Relaxed structures: CaSb

In CaSb, one Sb atom in 18 (site 2 of 2) was replaced by Si, Cd or Bi. All runs used one cell of 36 atoms, in which the atoms and the lattice relaxed.

CaSb (P-62m), relaxed in r2SCAN:
{"group": "P-62m", "cell": {"a": 8.402, "c": 6.412}, "sites": [["Ca", "3f", 0, 0.6532, 0], ["Ca", "3g", 0, 0.3224, 0.5], ["Sb", "2e", 0, 0, 0.2248], ["Sb", "4h", "1/3", "2/3", 0.2676]]}

CaSb (P-62m), relaxed in PBEsol:
{"group": "P-62m", "cell": {"a": 8.309, "c": 6.322}, "sites": [["Ca", "3f", 0, 0.345, 0], ["Ca", "3g", 0, 0.6756, 0.5], ["Sb", "2e", 0, 0, 0.2286], ["Sb", "4h", "1/3", "2/3", 0.2639]]}

CaSb (P-62m), relaxed in r2SCAN+D3(BJ):
{"group": "P-62m", "cell": {"a": 8.337, "c": 6.37}, "sites": [["Ca", "3f", 0, 0.6538, 0], ["Ca", "3g", 0, 0.3222, 0.5], ["Sb", "2e", 0, 0, 0.226], ["Sb", "4h", "1/3", "2/3", 0.2671]]}

CaSb (P-62m), relaxed in HSE06:
{"group": "P-62m", "cell": {"a": 8.423, "c": 6.377}, "sites": [["Ca", "3f", 0, 0.345, 0], ["Ca", "3g", 0, 0.6764, 0.5], ["Sb", "2e", 0, 0, 0.2272], ["Sb", "4h", "1/3", "2/3", 0.2651]]}

Si substituting for Sb (site 2 of 2) in CaSb (P-62m), 1 in 18, relaxed in r2SCAN:
{"group": "R3", "cell": {"a": 14.47, "c": 19.28}, "sites": [["Ca", "9b", 0.1024, 0.5528, 0.3338], ["Ca", "9b", 0.1027, 0.5528, 0.6667], ["Ca", "9b", 0.1048, 0.5538, 0.9975], ["Ca", "9b", 0.2092, 0.0994, 0.1705], ["Ca", "9b", 0.2141, 0.1016, 0.499], ["Ca", "9b", 0.2164, 0.1028, 0.833], ["Sb", "3a", 0, 0, 0.0758], ["Sb", "3a", 0, 0, 0.401], ["Sb", "3a", 0, 0, 0.5915], ["Sb", "3a", 0, 0, 0.7416], ["Sb", "3a", 0, 0, 0.9256], ["Sb", "9b", 0.0001, 0.3326, 0.0838], ["Sb", "9b", 0.0002, 0.6662, 0.7584], ["Sb", "9b", 0.0002, 0.3335, 0.2497], ["Sb", "9b", 0.0003, 0.6669, 0.2415], ["Si", "3a", 0, 0, 0.2627]]}

Si substituting for Sb (site 2 of 2) in CaSb (P-62m), 1 in 18, relaxed in PBEsol:
{"group": "R3", "cell": {"a": 14.319, "c": 18.995}, "sites": [["Ca", "9b", 0.1032, 0.5529, 0.6671], ["Ca", "9b", 0.1037, 0.5529, 0.0001], ["Ca", "9b", 0.1075, 0.5547, 0.3303], ["Ca", "9b", 0.2091, 0.1001, 0.5046], ["Ca", "9b", 0.2143, 0.1025, 0.8321], ["Ca", "9b", 0.2176, 0.1043, 0.1663], ["Sb", "3a", 0, 0, 0.0764], ["Sb", "3a", 0, 0, 0.2573], ["Sb", "3a", 0, 0, 0.4099], ["Sb", "3a", 0, 0, 0.7366], ["Sb", "3a", 0, 0, 0.9241], ["Sb", "9b", 0.0001, 0.6672, 0.9095], ["Sb", "9b", 0.0003, 0.3329, 0.9162], ["Sb", "9b", 0.0003, 0.6663, 0.0904], ["Sb", "9b", 0.001, 0.3341, 0.0839], ["Si", "3a", 0, 0, 0.5943]]}

Si substituting for Sb (site 2 of 2) in CaSb (P-62m), 1 in 18, relaxed in r2SCAN+D3(BJ):
{"group": "R3", "cell": {"a": 14.363, "c": 19.163}, "sites": [["Ca", "9b", 0.1024, 0.553, 0.6672], ["Ca", "9b", 0.1027, 0.5528, 0.0001], ["Ca", "9b", 0.1057, 0.5541, 0.3306], ["Ca", "9b", 0.2086, 0.0993, 0.5042], ["Ca", "9b", 0.2136, 0.1015, 0.8322], ["Ca", "9b", 0.2165, 0.1032, 0.1663], ["Sb", "3a", 0, 0, 0.0753], ["Sb", "3a", 0, 0, 0.2584], ["Sb", "3a", 0, 0, 0.409], ["Sb", "3a", 0, 0, 0.7351], ["Sb", "3a", 0, 0, 0.9249], ["Sb", "9b", 0.0002, 0.6662, 0.0914], ["Sb", "9b", 0.0002, 0.3329, 0.9162], ["Sb", "9b", 0.0005, 0.6668, 0.5751], ["Sb", "9b", 0.0009, 0.3341, 0.0839], ["Si", "3a", 0, 0, 0.5957]]}

Cd substituting for Sb (site 2 of 2) in CaSb (P-62m), 1 in 18, relaxed in r2SCAN:
{"group": "R-3m", "cell": {"a": 14.49, "c": 19.515}, "sites": [["Ca", "18h", 0.0911, 0.5455, 0.7526], ["Ca", "18h", 0.1082, 0.2164, 0.7522], ["Ca", "18h", 0.1111, 0.5555, 0.0826], ["Cd", "3a", 0, 0, 0], ["Sb", "3b", 0, 0, 0.5], ["Sb", "6c", 0, 0, 0.1405], ["Sb", "6c", 0, 0, 0.3353], ["Sb", "18f", 0, 0.3334, 0], ["Sb", "18g", 0, 0.3341, 0.5]]}

Cd substituting for Sb (site 2 of 2) in CaSb (P-62m), 1 in 18, relaxed in PBEsol:
{"group": "R-3m", "cell": {"a": 14.336, "c": 19.223}, "sites": [["Ca", "18h", 0.0928, 0.5464, 0.7524], ["Ca", "18h", 0.1087, 0.2173, 0.752], ["Ca", "18h", 0.1109, 0.5555, 0.0827], ["Cd", "3a", 0, 0, 0], ["Sb", "3b", 0, 0, 0.5], ["Sb", "6c", 0, 0, 0.1439], ["Sb", "6c", 0, 0, 0.3346], ["Sb", "18f", 0, 0.3334, 0], ["Sb", "18g", 0, 0.334, 0.5]]}

Cd substituting for Sb (site 2 of 2) in CaSb (P-62m), 1 in 18, relaxed in r2SCAN+D3(BJ):
{"group": "R-3m", "cell": {"a": 14.391, "c": 19.351}, "sites": [["Ca", "18h", 0.092, 0.546, 0.7527], ["Ca", "18h", 0.1087, 0.2174, 0.7521], ["Ca", "18h", 0.1108, 0.5554, 0.0825], ["Cd", "3a", 0, 0, 0], ["Sb", "3b", 0, 0, 0.5], ["Sb", "6c", 0, 0, 0.1423], ["Sb", "6c", 0, 0, 0.3348], ["Sb", "18f", 0, 0.3328, 0], ["Sb", "18g", 0, 0.334, 0.5]]}

Cd substituting for Sb (site 2 of 2) in CaSb (P-62m), 1 in 18, relaxed in HSE06:
{"group": "R-3m", "cell": {"a": 14.609, "c": 19.209}, "sites": [["Ca", "18h", 0.0924, 0.5462, 0.7533], ["Ca", "18h", 0.1089, 0.2179, 0.752], ["Ca", "18h", 0.1091, 0.2183, 0.4154], ["Cd", "3a", 0, 0, 0], ["Sb", "3b", 0, 0, 0.5], ["Sb", "6c", 0, 0, 0.1434], ["Sb", "6c", 0, 0, 0.3318], ["Sb", "18f", 0, 0.3329, 0], ["Sb", "18g", 0, 0.3334, 0.5]]}

Bi substituting for Sb (site 2 of 2) in CaSb (P-62m), 1 in 18, relaxed in r2SCAN:
{"group": "R3", "cell": {"a": 14.562, "c": 19.275}, "sites": [["Bi", "3a", 0, 0, 0.253], ["Ca", "9b", 0.1054, 0.8816, 0.6666], ["Ca", "9b", 0.1057, 0.8815, 0.9999], ["Ca", "9b", 0.106, 0.8809, 0.3342], ["Ca", "9b", 0.2161, 0.4458, 0.8321], ["Ca", "9b", 0.2177, 0.4484, 0.167], ["Ca", "9b", 0.2177, 0.4485, 0.5001], ["Sb", "3a", 0, 0, 0.0783], ["Sb", "3a", 0, 0, 0.4137], ["Sb", "3a", 0, 0, 0.5883], ["Sb", "3a", 0, 0, 0.7458], ["Sb", "3a", 0, 0, 0.921], ["Sb", "9b", 0.0001, 0.3336, 0.0759], ["Sb", "9b", 0.0001, 0.3332, 0.5906], ["Sb", "9b", 0.0001, 0.6667, 0.425], ["Sb", "9b", 0.0002, 0.6667, 0.5751]]}

Bi substituting for Sb (site 2 of 2) in CaSb (P-62m), 1 in 18, relaxed in PBEsol:
{"group": "R3", "cell": {"a": 14.328, "c": 19.19}, "sites": [["Bi", "3a", 0, 0, 0.2507], ["Ca", "9b", 0.108, 0.5558, 0.0011], ["Ca", "9b", 0.1099, 0.887, 0.6665], ["Ca", "9b", 0.11, 0.8868, 0.9997], ["Ca", "9b", 0.2173, 0.4457, 0.8321], ["Ca", "9b", 0.2185, 0.4481, 0.5002], ["Ca", "9b", 0.2185, 0.4478, 0.167], ["Sb", "3a", 0, 0, 0.0817], ["Sb", "3a", 0, 0, 0.4168], ["Sb", "3a", 0, 0, 0.5845], ["Sb", "3a", 0, 0, 0.7491], ["Sb", "3a", 0, 0, 0.9172], ["Sb", "9b", 0, 0.3335, 0.0822], ["Sb", "9b", 0.0001, 0.3333, 0.251], ["Sb", "9b", 0.0001, 0.6668, 0.4239], ["Sb", "9b", 0.0002, 0.6667, 0.5762]]}

Bi substituting for Sb (site 2 of 2) in CaSb (P-62m), 1 in 18, relaxed in r2SCAN+D3(BJ):
{"group": "R3", "cell": {"a": 14.452, "c": 19.145}, "sites": [["Bi", "3a", 0, 0, 0.2528], ["Ca", "9b", 0.1056, 0.8816, 0.6667], ["Ca", "9b", 0.1058, 0.8815, 0.9999], ["Ca", "9b", 0.1062, 0.8811, 0.3342], ["Ca", "9b", 0.2163, 0.4457, 0.832], ["Ca", "9b", 0.2176, 0.4484, 0.167], ["Ca", "9b", 0.2178, 0.4484, 0.5002], ["Sb", "3a", 0, 0, 0.0783], ["Sb", "3a", 0, 0, 0.4138], ["Sb", "3a", 0, 0, 0.5882], ["Sb", "3a", 0, 0, 0.7459], ["Sb", "3a", 0, 0, 0.9209], ["Sb", "9b", 0.0001, 0.6668, 0.5754], ["Sb", "9b", 0.0001, 0.3336, 0.0763], ["Sb", "9b", 0.0001, 0.3335, 0.2569], ["Sb", "9b", 0.0001, 0.667, 0.4248]]}

Bi substituting for Sb (site 2 of 2) in CaSb (P-62m), 1 in 18, relaxed in HSE06:
{"group": "R3", "cell": {"a": 14.608, "c": 19.155}, "sites": [["Bi", "3a", 0, 0, 0.2513], ["Ca", "9b", 0.1052, 0.8828, 0.6666], ["Ca", "9b", 0.1054, 0.8827, 0.9999], ["Ca", "9b", 0.1058, 0.8821, 0.3343], ["Ca", "9b", 0.2163, 0.4447, 0.8321], ["Ca", "9b", 0.2175, 0.4469, 0.1669], ["Ca", "9b", 0.2176, 0.447, 0.5002], ["Sb", "3a", 0, 0, 0.0801], ["Sb", "3a", 0, 0, 0.4161], ["Sb", "3a", 0, 0, 0.586], ["Sb", "3a", 0, 0, 0.748], ["Sb", "3a", 0, 0, 0.9185], ["Sb", "9b", 0.0001, 0.6666, 0.2425], ["Sb", "9b", 0.0001, 0.3335, 0.257], ["Sb", "9b", 0.0002, 0.6668, 0.4242], ["Sb", "9b", 0.0003, 0.3334, 0.4096]]}
